Relaxed structures from a DFT study of Au on Si's site in SiC (P63mc); 4H polytype, hexagonal (h) Si site, neutral

They can include metastable forms, forms that only their symmetry keeps from distorting, and reference structures, such as a clean host or a free molecule. Many lattices were held, and may come from another functional.

A supercell with the defect (1 Au, 36 C and 35 Si atoms, net moment 3 μB), relaxed in r2SCAN:
72
Lattice="9.228 0 0 4.614 7.9917 0 0 0 10.0714" pbc="T T T"
Si 4.614 2.665 0
Si 3.078 5.326 0
Si 6.151 5.326 0
Si 9.229 5.327 0.004
Si 7.691 7.991 0.004
Si 10.766 7.991 0.004
C 1.725 2.77 1.805
C 7.504 2.771 1.805
C 4.614 7.776 1.805
C 4.614 2.663 1.887
C 3.077 5.327 1.887
C 6.152 5.326 1.887
C 9.229 5.329 1.892
C 7.692 7.99 1.892
C 10.765 7.99 1.892
Si 3.096 1.771 2.524
Si 6.133 1.772 2.524
Au 9.228 1.775 2.518
Si 4.614 4.439 2.518
Si 7.684 4.458 2.524
Si 10.773 4.457 2.524
Si 6.165 7.088 2.524
Si 9.229 7.103 2.521
Si 12.291 7.088 2.524
C 3.076 1.776 4.415
C 6.153 1.776 4.414
C 4.615 4.439 4.411
C 7.69 4.438 4.414
C 10.767 4.438 4.414
C 6.152 7.102 4.414
C 9.228 7.103 4.415
C 12.305 7.102 4.415
C 9.229 1.775 4.65
Si 3.076 -0.001 5.038
Si 6.153 -0.001 5.038
Si 4.615 2.663 5.034
Si 3.077 5.326 5.034
Si 6.152 5.327 5.034
Si 9.229 5.326 5.038
Si 1.559 2.674 5.069
Si 7.671 2.675 5.069
Si 4.614 7.967 5.069
C 4.614 2.661 6.916
C 3.075 5.328 6.916
C 6.154 5.328 6.916
C 9.229 5.328 6.924
C 7.691 7.99 6.924
C 10.766 7.99 6.924
C 1.551 2.67 6.951
C 7.678 2.67 6.951
C 4.615 7.976 6.951
Si 1.542 0.885 7.559
Si 4.614 0.888 7.555
Si 7.687 0.885 7.559
Si 3.089 3.558 7.553
Si 6.14 3.558 7.553
Si 9.229 3.555 7.559
Si 4.614 6.2 7.553
Si 7.69 6.214 7.555
Si 10.767 6.214 7.555
C 1.541 0.885 9.448
C 4.614 0.888 9.45
C 7.688 0.886 9.448
C 3.093 3.56 9.429
C 6.136 3.56 9.429
C 9.229 3.554 9.448
C 4.615 6.196 9.429
C 7.69 6.214 9.45
C 10.767 6.214 9.45
Si 1.553 2.671 10.038
Si 7.676 2.671 10.038
Si 4.614 7.974 10.038

A supercell with the defect (1 Au, 128 C and 127 Si atoms, net moment 3 μB), relaxed in r2SCAN:
256
Lattice="12.304 0 0 6.152 10.6556 0 0 0 20.1428" pbc="T T T"
Si 3.075 -0.001 0
Si 6.151 0 0
Si 9.227 -0.001 0
Si 12.303 5.326 0
Si 10.764 7.99 0
Si 13.841 7.99 0
C 1.735 2.778 1.802
C 10.571 2.776 1.803
C 6.151 10.431 1.804
C 4.637 2.667 1.884
C 7.668 2.667 1.884
C 3.09 5.346 1.884
C 6.153 5.328 1.884
C 9.216 5.346 1.885
C 12.303 5.329 1.889
C 4.606 7.972 1.884
C 7.699 7.972 1.885
C 10.765 7.991 1.889
C 13.84 7.991 1.889
C 9.229 10.653 1.889
C 12.303 10.654 1.889
C 15.376 10.653 1.89
Si 3.108 1.773 2.523
Si 6.153 1.774 2.521
Si 9.198 1.773 2.523
Au 12.307 1.779 2.511
Si 4.619 4.443 2.517
Si 7.689 4.444 2.517
Si 10.749 4.467 2.52
Si 13.857 4.469 2.523
Si 6.154 7.102 2.517
Si 9.227 7.103 2.517
Si 12.304 7.106 2.519
Si 15.379 7.106 2.52
Si 7.706 9.74 2.521
Si 16.901 9.743 2.523
Si 10.768 9.766 2.519
Si 13.84 9.766 2.52
C 3.081 1.779 4.416
C 6.154 1.777 4.415
C 9.227 1.779 4.416
C 4.617 4.442 4.413
C 7.691 4.442 4.413
C 10.764 4.443 4.415
C 13.847 4.443 4.416
C 6.154 7.104 4.413
C 9.229 7.105 4.414
C 12.305 7.105 4.414
C 15.381 7.106 4.415
C 7.691 9.765 4.415
C 10.767 9.769 4.414
C 13.844 9.769 4.414
C 16.92 9.766 4.416
C 12.306 1.778 4.647
Si 3.075 0.001 5.038
Si 6.152 0 5.038
Si 9.229 0.001 5.039
Si 4.617 2.666 5.04
Si 7.688 2.666 5.04
Si 3.079 5.33 5.04
Si 6.153 5.329 5.037
Si 9.226 5.33 5.039
Si 12.304 5.327 5.038
Si 4.615 7.989 5.04
Si 7.691 7.989 5.039
Si 10.766 7.992 5.037
Si 13.842 7.992 5.038
Si 1.56 2.677 5.07
Si 10.746 2.677 5.069
Si 6.153 10.632 5.069
C 3.075 0 6.926
C 6.152 0 6.926
C 9.228 0 6.927
C 4.616 2.665 6.928
C 7.689 2.665 6.928
C 3.078 5.328 6.928
C 6.152 5.328 6.926
C 9.226 5.328 6.928
C 12.304 5.327 6.926
C 4.614 7.99 6.928
C 7.69 7.99 6.928
C 10.766 7.992 6.925
C 13.842 7.992 6.926
C 1.551 2.671 6.955
C 10.753 2.671 6.955
C 6.152 10.641 6.955
Si 1.539 0.886 7.565
Si 4.613 0.888 7.557
Si 7.689 0.888 7.557
Si 10.763 0.886 7.565
Si 3.084 3.556 7.57
Si 6.151 3.551 7.558
Si 9.219 3.556 7.57
Si 12.303 3.553 7.565
Si 4.613 6.215 7.558
Si 7.689 6.215 7.558
Si 10.765 6.215 7.557
Si 13.842 6.215 7.557
Si 6.151 8.869 7.57
Si 9.227 8.878 7.557
Si 12.303 8.879 7.555
Si 15.379 8.878 7.557
C 4.612 0.887 9.45
C 7.688 0.887 9.45
C 10.764 6.214 9.45
C 13.84 6.214 9.45
C 9.226 8.878 9.45
C 12.302 8.878 9.448
C 15.378 8.878 9.45
C 1.537 0.886 9.456
C 10.763 0.886 9.456
C 3.078 3.553 9.459
C 6.15 3.55 9.451
C 9.222 3.553 9.459
C 12.302 3.551 9.456
C 4.612 6.214 9.451
C 7.688 6.214 9.451
C 6.15 8.873 9.459
Si 1.538 2.664 10.076
Si 4.615 2.663 10.076
Si 7.687 2.663 10.076
Si 10.764 2.664 10.076
Si 3.076 5.329 10.076
Si 6.151 5.327 10.073
Si 9.226 5.329 10.076
Si 12.303 5.328 10.075
Si 4.612 7.989 10.076
Si 7.69 7.989 10.076
Si 10.765 7.991 10.072
Si 13.841 7.991 10.072
Si 6.151 10.653 10.076
Si 9.228 10.654 10.075
Si 12.303 10.654 10.072
Si 15.378 10.654 10.075
C 0 -0.001 11.961
C 3.077 -0.001 11.961
C 6.152 -0.001 11.959
C 9.227 -0.001 11.961
C 1.538 2.664 11.961
C 4.615 2.663 11.961
C 7.689 2.663 11.961
C 10.765 2.664 11.961
C 3.076 5.329 11.961
C 6.152 5.328 11.959
C 9.228 5.329 11.961
C 12.304 5.329 11.96
C 4.613 7.991 11.961
C 7.691 7.991 11.961
C 10.766 7.992 11.959
C 13.841 7.992 11.959
Si 3.077 1.776 12.59
Si 6.153 1.775 12.59
Si 9.228 1.776 12.59
Si 12.305 1.777 12.59
Si 4.615 4.441 12.589
Si 7.691 4.441 12.589
Si 10.767 4.441 12.59
Si 13.842 4.441 12.59
Si 6.153 7.104 12.589
Si 9.23 7.105 12.59
Si 12.305 7.105 12.59
Si 15.379 7.105 12.59
Si 7.691 9.768 12.59
Si 10.767 9.768 12.59
Si 13.842 9.768 12.59
Si 16.918 9.768 12.59
C 3.078 1.777 14.482
C 6.154 1.776 14.48
C 9.23 1.777 14.482
C 12.306 1.778 14.482
C 4.616 4.442 14.481
C 7.692 4.442 14.481
C 10.768 4.442 14.482
C 13.844 4.442 14.482
C 6.154 7.106 14.481
C 9.232 7.107 14.48
C 12.306 7.106 14.483
C 15.38 7.107 14.48
C 7.693 9.77 14.482
C 10.769 9.769 14.483
C 13.843 9.769 14.483
C 16.92 9.77 14.482
Si 0.001 0.001 15.104
Si 3.078 0.001 15.105
Si 6.153 0 15.106
Si 9.228 0.001 15.105
Si 1.539 2.665 15.103
Si 4.617 2.664 15.101
Si 7.69 2.664 15.102
Si 10.767 2.665 15.104
Si 3.077 5.331 15.101
Si 6.153 5.329 15.103
Si 9.23 5.331 15.102
Si 12.305 5.33 15.105
Si 4.613 7.992 15.102
Si 7.693 7.992 15.102
Si 10.767 7.993 15.107
Si 13.843 7.993 15.106
C 3.078 0 16.991
C 6.152 0 16.994
C 9.227 0 16.991
C 1.54 2.665 16.99
C 4.618 2.662 16.985
C 7.688 2.662 16.986
C 10.765 2.665 16.99
C 6.153 5.328 16.989
C 9.228 5.332 16.986
C 12.304 5.329 16.991
C 15.38 5.332 16.985
C 7.694 7.99 16.986
C 10.767 7.992 16.994
C 13.842 7.992 16.994
C 16.915 7.991 16.986
C 6.152 10.654 16.99
Si 1.539 0.887 17.618
Si 4.614 0.888 17.623
Si 7.689 0.888 17.623
Si 10.764 0.886 17.618
Si 3.083 3.556 17.608
Si 6.152 3.552 17.619
Si 9.221 3.556 17.608
Si 12.304 3.553 17.618
Si 4.614 6.215 17.619
Si 7.69 6.215 17.619
Si 10.765 6.215 17.623
Si 13.842 6.215 17.623
Si 6.152 8.871 17.609
Si 9.227 8.879 17.623
Si 12.303 8.879 17.625
Si 15.379 8.879 17.623
C 1.538 0.886 19.512
C 4.612 0.887 19.518
C 7.688 0.887 19.518
C 10.762 0.885 19.511
C 3.092 3.561 19.49
C 6.15 3.551 19.511
C 9.209 3.56 19.491
C 12.302 3.552 19.512
C 4.613 6.214 19.511
C 7.688 6.214 19.512
C 10.764 6.214 19.518
C 13.84 6.214 19.518
C 6.15 8.858 19.491
C 9.226 8.878 19.518
C 12.302 8.878 19.519
C 15.378 8.878 19.518
Si 1.553 2.672 20.105
Si 4.617 2.665 20.136
Si 7.686 2.665 20.136
Si 10.75 2.671 20.106
Si 3.079 5.329 20.137
Si 6.151 5.327 20.138
Si 9.224 5.329 20.139
Si 4.613 7.987 20.137
Si 7.689 7.987 20.139
Si 6.151 10.638 20.106

A supercell with the defect (1 Au, 36 C and 35 Si atoms, net moment 3 μB), relaxed in HSE06 with r2SCAN's correction to the forces for the k-mesh:
72
Lattice="9.2062 0 0 4.6031 7.9728 0 0 0 10.0483" pbc="T T T"
Si 4.6 2.657 0
Si 3.067 5.312 0
Si 6.132 5.312 -0.001
Si 9.203 5.313 0.002
Si 7.669 7.97 0.002
Si 10.737 7.97 0.002
C 1.718 2.763 1.801
C 7.489 2.762 1.802
C 4.602 7.761 1.801
C 4.603 2.657 1.882
C 3.069 5.315 1.883
C 6.137 5.314 1.883
C 9.206 5.316 1.887
C 7.673 7.971 1.887
C 10.738 7.971 1.886
Si 3.091 1.768 2.519
Si 6.12 1.769 2.518
Au 9.21 1.773 2.509
Si 4.605 4.431 2.512
Si 7.668 4.451 2.519
Si 10.749 4.451 2.518
Si 6.154 7.074 2.518
Si 9.208 7.088 2.515
Si 12.263 7.074 2.519
C 3.075 1.778 4.404
C 6.143 1.778 4.404
C 4.609 4.435 4.401
C 7.677 4.435 4.404
C 10.747 4.435 4.403
C 6.143 7.093 4.403
C 9.212 7.093 4.404
C 12.281 7.092 4.404
C 9.212 1.778 4.632
Si 3.071 0.004 5.026
Si 6.141 0.004 5.026
Si 4.606 2.661 5.021
Si 3.072 5.318 5.021
Si 6.14 5.319 5.021
Si 9.209 5.318 5.026
Si 1.558 2.673 5.056
Si 7.654 2.673 5.056
Si 4.606 7.952 5.056
C 3.07 -0.001 6.908
C 6.137 -0.001 6.908
C 1.547 2.665 6.934
C 4.604 2.656 6.9
C 7.66 2.665 6.934
C 6.139 5.316 6.9
C 9.207 5.316 6.908
C 12.274 5.316 6.899
C 4.604 7.958 6.934
Si 1.536 0.881 7.54
Si 4.601 0.884 7.537
Si 7.666 0.881 7.54
Si 3.079 3.548 7.535
Si 6.123 3.548 7.535
Si 9.204 3.545 7.54
Si 4.601 6.184 7.535
Si 7.669 6.198 7.537
Si 10.739 6.198 7.537
C 1.531 0.879 9.425
C 4.597 0.881 9.427
C 7.663 0.879 9.425
C 3.079 3.548 9.407
C 6.115 3.547 9.407
C 9.2 3.541 9.425
C 4.597 6.177 9.407
C 7.665 6.195 9.427
C 10.735 6.195 9.427
Si 1.546 2.663 10.012
Si 7.654 2.664 10.013
Si 4.599 7.954 10.012

A supercell with the defect (1 Au, 36 C and 35 Si atoms, net moment 3 μB), relaxed in PBEsol with r2SCAN's correction to the forces for the k-mesh:
72
Lattice="9.2371 0 0 4.6185 7.9995 0 0 0 10.0796" pbc="T T T"
Si 4.615 2.666 0.001
Si 3.076 5.33 0.001
Si 6.153 5.33 0.001
Si 9.233 5.331 0.003
Si 7.694 7.997 0.003
Si 10.773 7.997 0.003
C 1.712 2.766 1.811
C 7.525 2.766 1.811
C 4.618 7.799 1.811
C 4.618 2.666 1.889
C 3.079 5.332 1.889
C 6.158 5.332 1.889
C 9.237 5.335 1.892
C 7.7 7.997 1.892
C 10.774 7.997 1.892
Si 3.098 1.774 2.527
Si 6.144 1.774 2.527
Au 9.24 1.779 2.518
Si 4.621 4.446 2.52
Si 7.697 4.463 2.527
Si 10.783 4.463 2.527
Si 6.173 7.101 2.527
Si 9.24 7.112 2.522
Si 12.306 7.101 2.527
C 3.086 1.785 4.418
C 6.164 1.785 4.418
C 4.625 4.45 4.415
C 7.703 4.45 4.418
C 10.784 4.45 4.418
C 6.164 7.116 4.418
C 9.243 7.117 4.417
C 12.323 7.116 4.418
C 9.243 1.784 4.633
Si 3.082 0.004 5.041
Si 6.162 0.004 5.041
Si 4.622 2.67 5.037
Si 3.082 5.337 5.037
Si 6.161 5.337 5.037
Si 9.24 5.336 5.041
Si 1.562 2.681 5.068
Si 7.682 2.681 5.068
Si 4.622 7.981 5.068
C 4.619 2.664 6.922
C 6.16 5.334 6.922
C 9.238 5.334 6.929
C 12.315 5.334 6.922
C 7.699 7.999 6.929
C 10.776 7.999 6.929
C 1.552 2.673 6.954
C 7.686 2.673 6.954
C 4.619 7.986 6.954
Si 1.541 0.884 7.563
Si 4.617 0.887 7.561
Si 7.692 0.884 7.563
Si 3.089 3.56 7.558
Si 6.144 3.56 7.558
Si 9.235 3.557 7.563
Si 4.617 6.205 7.558
Si 7.695 6.219 7.561
Si 10.775 6.219 7.561
C 3.088 3.559 9.438
C 6.135 3.559 9.438
C 4.612 6.198 9.438
C 1.536 0.881 9.453
C 4.612 0.884 9.457
C 7.687 0.881 9.453
C 9.23 3.554 9.453
C 7.69 6.216 9.457
C 10.77 6.216 9.457
Si 1.547 2.671 10.047
Si 7.682 2.671 10.047
Si 4.615 7.984 10.047
